Relaxed structures: ZrNI on SbI3

In the stack, the two sheets are strained by up to about 3% to share a cell.

The stack (I44N26Sb6Zr26), relaxed in r2SCAN+rVV10:
102
Lattice="13.1659 0 0 -6.5829 11.402 0 0 0 28.3084" pbc="T T F"
I 4.315 2.488 7.035
I 8.853 2.493 7.034
I 0.002 2.621 7.035
I -2.27 6.292 7.036
I 2.269 6.29 7.036
I 6.58 6.421 7.034
I -4.313 10.09 7.034
I 4.312 10.093 7.034
I 0.001 10.222 7.035
Sb 4.388 0.004 8.778
Sb 2.192 3.8 8.775
Sb 10.968 3.798 8.777
Sb -4.386 7.604 8.778
Sb 4.394 7.6 8.774
Sb 2.195 11.4 8.776
I 6.576 1.183 10.526
I 2.271 1.308 10.53
I 10.896 1.31 10.529
I 0.004 4.973 10.514
I 4.325 5.116 10.513
I 8.852 5.103 10.526
I 6.586 8.788 10.523
I -2.279 8.906 10.522
I 2.267 8.922 10.508
I 7.913 0.459 14.303
I 4.363 1.339 14.296
I 0.812 2.22 14.296
I 10.437 3.099 14.298
I 6.891 3.97 14.288
I 3.339 4.844 14.317
I -0.199 5.733 14.32
I -3.739 6.609 14.302
I 5.876 7.472 14.306
I 2.337 8.349 14.326
I -1.201 9.236 14.31
I -4.753 10.111 14.29
I 4.868 10.982 14.294
Zr 2.336 0.755 16.526
Zr 11.958 1.633 16.526
Zr 8.412 2.507 16.527
Zr 4.866 3.386 16.528
Zr 1.323 4.263 16.533
Zr -2.224 5.141 16.529
Zr 7.399 6.017 16.53
Zr 3.855 6.894 16.534
Zr 0.311 7.772 16.533
Zr -3.235 8.648 16.528
Zr 6.387 9.525 16.527
Zr 2.843 10.403 16.532
Zr -0.702 11.28 16.528
N 8.917 4.555 16.95
N -2.729 10.695 16.949
N 0.31 0.17 16.95
N 9.933 1.048 16.951
N 6.387 1.925 16.951
N 2.842 2.799 16.952
N -0.703 3.678 16.951
N 5.375 5.431 16.952
N 1.83 6.309 16.956
N -1.717 7.188 16.954
N 7.905 8.065 16.951
N 4.363 8.942 16.953
N 0.816 9.82 16.953
N 2.336 0.754 18.708
N 11.957 1.632 18.709
N 8.413 2.508 18.709
N 4.867 3.386 18.71
N 1.324 4.262 18.71
N -2.223 5.14 18.71
N 7.399 6.018 18.709
N 3.856 6.894 18.712
N 0.31 7.772 18.712
N -3.236 8.649 18.709
N 6.386 9.525 18.71
N 2.842 10.403 18.71
N -0.704 11.28 18.709
Zr 0.31 0.171 19.131
Zr 9.932 1.047 19.133
Zr 6.387 1.924 19.131
Zr 2.843 2.8 19.133
Zr -0.702 3.679 19.133
Zr 8.917 4.554 19.132
Zr 5.374 5.432 19.133
Zr 1.83 6.31 19.133
Zr -1.717 7.187 19.132
Zr 7.905 8.065 19.133
Zr 4.362 8.94 19.133
Zr 0.816 9.818 19.133
Zr -2.729 10.694 19.133
I 7.906 0.463 21.357
I 4.361 1.339 21.358
I 0.816 2.217 21.358
I 10.438 3.094 21.357
I 6.893 3.971 21.357
I 3.348 4.848 21.358
I -0.196 5.725 21.358
I -3.741 6.602 21.357
I 5.881 7.479 21.358
I 2.336 8.356 21.358
I -1.209 9.233 21.358
I -4.754 10.11 21.358
I 4.867 10.987 21.357
